Relaxed structures: Pm-3m FeRh(100) on I4/mmm CaO2(001)

5 cells of FeRh(100) on 4 of CaO2(001), with [02-1] along [100]; the film is strained by −1.9% and −1.9% in the plane and +2.1% along its normal. The learned potential PET-MAD placed the film on the substrate, for up to three pairs of terminations. DFT then relaxed up to 6 Å on each side of the interface, with the rest of the substrate held and the rest of the film rigid, and the same atoms of each slab alone.

The strained slab of Pm-3m FeRh(100) alone (20 Fe and 20 Rh atoms), relaxed in r2SCAN+rVV10:
40
Lattice="6.5462 0 0 0 6.5462 0 0 0 24" pbc="T T F"
Fe 0.317 1.013 6.673
Fe 2.936 2.322 6.673
Fe 5.554 3.631 6.673
Fe 1.627 4.941 6.673
Fe 4.245 6.25 6.673
Rh 2.281 0.358 8.163
Rh 4.9 1.668 8.163
Rh 0.972 2.977 8.163
Rh 3.591 4.286 8.163
Rh 6.209 5.595 8.163
Fe 0.317 1.013 9.701
Fe 2.936 2.322 9.701
Fe 5.554 3.631 9.701
Fe 1.627 4.941 9.701
Fe 4.245 6.25 9.701
Rh 2.281 0.358 11.226
Rh 4.9 1.668 11.226
Rh 0.972 2.977 11.226
Rh 3.591 4.286 11.226
Rh 6.209 5.595 11.226
Fe 0.317 1.013 12.762
Fe 2.936 2.322 12.762
Fe 5.554 3.631 12.762
Fe 1.627 4.941 12.762
Fe 4.245 6.25 12.762
Rh 2.281 0.358 14.285
Rh 4.9 1.668 14.285
Rh 0.972 2.977 14.285
Rh 3.591 4.286 14.285
Rh 6.209 5.595 14.285
Fe 0.317 1.013 15.809
Fe 2.936 2.322 15.809
Fe 5.554 3.631 15.809
Fe 1.627 4.941 15.809
Fe 4.245 6.25 15.809
Rh 2.281 0.358 17.332
Rh 4.9 1.668 17.332
Rh 0.972 2.977 17.332
Rh 3.591 4.286 17.332
Rh 6.209 5.595 17.332
